Relaxed surfaces of NiCu4F2K2 (P4/nmm)

Miller indices refer to the conventional cell with roughly a = 3.6 Å, c = 20.3 Å. A slab's termination, or an adsorbate's site, needn't be the most stable one. Unless it was free, the lattice is the bulk crystal's, which may come from another functional.

A (001) slab (8 Cu, 4 F, 4 K and 2 Ni atoms), relaxed in r2SCAN with the first 8 atoms held:
18
Lattice="3.6032 0 0 0 3.6032 0 0 0 33.6414" pbc="T T F"
K 0.901 0.901 13.193
F 2.702 2.702 13.189
F 0.901 0.901 15.896
K 2.702 2.702 15.873
Cu 0.901 0.901 18.924
Cu 2.702 2.702 19.03
Cu 2.702 0.901 20.686
Cu 0.901 2.702 20.686
K 0.901 0.901 7.782
F 2.702 2.702 7.817
F 0.901 0.901 10.471
K 2.702 2.702 10.486
Ni 0.901 0.901 22.394
Ni 2.702 2.702 22.395
Cu 2.702 0.901 24.102
Cu 0.901 2.702 24.102
Cu 0.901 0.901 25.809
Cu 2.702 2.702 25.81
